Relaxed surfaces of SbCuPd2 (Fm-3m)

Miller indices refer to the conventional cell with roughly a = 6.3 Å. A slab's termination, or an adsorbate's site, needn't be the most stable one. Unless it was free, the lattice is the bulk crystal's, which may come from another functional.

A (110) slab (4 Cu, 8 Pd and 4 Sb atoms), relaxed in r2SCAN:
16
Lattice="4.4629 0 0 0 6.3115 0 0 0 20.9743" pbc="T T F"
Sb 0 0 6.888
Cu 0 3.156 7.314
Pd 2.231 1.481 7.374
Pd 2.231 4.83 7.374
Pd 0 1.455 9.312
Pd 0 4.856 9.312
Sb 2.231 3.156 9.373
Cu 2.231 0 9.565
Cu 0 3.156 11.409
Sb 0 0 11.602
Pd 2.231 1.701 11.663
Pd 2.231 4.611 11.663
Pd 0 1.674 13.6
Pd 0 4.637 13.6
Cu 2.231 0 13.661
Sb 2.231 3.156 14.086

A (110) slab with F added as an adsorbate (8 Cu, 1 F, 16 Pd and 8 Sb atoms), relaxed in r2SCAN with the first 16 atoms held:
33
Lattice="4.4629 6.3115 0 -4.4629 6.3115 0 0 0 20.9743" pbc="T T F"
Sb 0 0 5.638
Sb 0 6.311 5.638
Cu 0 3.156 6.064
Pd -2.231 4.83 6.124
Pd 2.231 4.83 6.124
Pd -2.231 7.793 6.124
Pd 2.231 7.793 6.124
Cu 0 9.467 6.064
Pd 0 1.455 8.062
Sb -2.231 3.156 8.123
Sb 2.231 3.156 8.123
Pd 0 4.856 8.062
Pd 0 7.767 8.062
Pd 0 11.168 8.062
Cu -2.231 6.311 8.315
Cu 2.231 6.311 8.315
Cu 0.499 3.15 10.152
Cu 0.502 9.477 10.155
Sb -4.035 6.31 10.335
Pd 2.778 4.544 10.406
Sb 0.497 6.311 10.384
Pd 2.778 8.075 10.404
Pd -1.719 4.712 10.472
Pd -1.72 7.915 10.467
Pd 0.593 4.585 12.348
Cu 2.702 6.311 12.346
Pd 0.594 8.04 12.346
Pd 0.455 1.697 12.371
Pd 0.448 10.931 12.38
Cu -1.407 6.317 12.588
Sb -1.693 3.186 12.782
Sb -1.692 9.438 12.788
F -2.943 6.294 13.741

A (110) slab with F added as an adsorbate (8 Cu, 1 F, 16 Pd and 8 Sb atoms), relaxed in r2SCAN with the first 16 atoms held:
33
Lattice="4.4629 6.3115 0 -4.4629 6.3115 0 0 0 20.9743" pbc="T T F"
Sb 0 0 5.638
Sb 0 6.311 5.638
Cu 0 3.156 6.064
Pd -2.231 4.83 6.124
Pd 2.231 4.83 6.124
Pd -2.231 7.793 6.124
Pd 2.231 7.793 6.124
Cu 0 9.467 6.064
Pd 0 1.455 8.062
Sb -2.231 3.156 8.123
Sb 2.231 3.156 8.123
Pd 0 4.856 8.062
Pd 0 7.767 8.062
Pd 0 11.168 8.062
Cu -2.231 6.311 8.315
Cu 2.231 6.311 8.315
Cu -0.474 3.156 10.131
Cu -0.489 9.467 10.141
Pd -2.744 4.632 10.396
Pd 1.714 4.611 10.444
Sb -0.467 6.312 10.36
Sb 3.996 6.311 10.36
Pd -2.748 8.012 10.444
Pd 1.719 7.991 10.396
Pd -0.537 1.713 12.343
Pd -0.537 4.599 12.343
Cu -2.721 6.304 12.42
Cu 1.742 6.319 12.42
Pd -0.491 8.019 12.35
Pd -0.491 10.916 12.35
Sb 1.726 3.156 12.827
Sb 1.72 9.467 12.885
F 1.707 9.467 14.833

A (110) slab (8 Cu, 16 Pd and 8 Sb atoms), relaxed in r2SCAN with the first 16 atoms held:
32
Lattice="4.4629 6.3115 0 -4.4629 6.3115 0 0 0 20.9743" pbc="T T F"
Sb 0 0 5.638
Sb 0 6.311 5.638
Cu 0 3.156 6.064
Pd -2.231 4.83 6.124
Pd 2.231 4.83 6.124
Pd -2.231 7.793 6.124
Pd 2.231 7.793 6.124
Cu 0 9.467 6.064
Pd 0 1.455 8.062
Sb -2.231 3.156 8.123
Sb 2.231 3.156 8.123
Pd 0 4.856 8.062
Pd 0 7.767 8.062
Pd 0 11.168 8.062
Cu -2.231 6.311 8.315
Cu 2.231 6.311 8.315
Cu 0.487 3.161 10.148
Cu 0.487 9.462 10.148
Sb -4.022 6.311 10.343
Pd 2.753 4.563 10.429
Pd -1.713 4.658 10.44
Sb 0.495 6.311 10.355
Pd -1.713 7.965 10.44
Pd 2.753 8.06 10.429
Pd 0.506 1.677 12.342
Pd 0.506 10.946 12.342
Pd 0.52 4.634 12.351
Cu 2.719 6.311 12.389
Pd 0.52 7.989 12.351
Cu -1.74 6.311 12.464
Sb -1.729 3.172 12.825
Sb -1.729 9.451 12.825
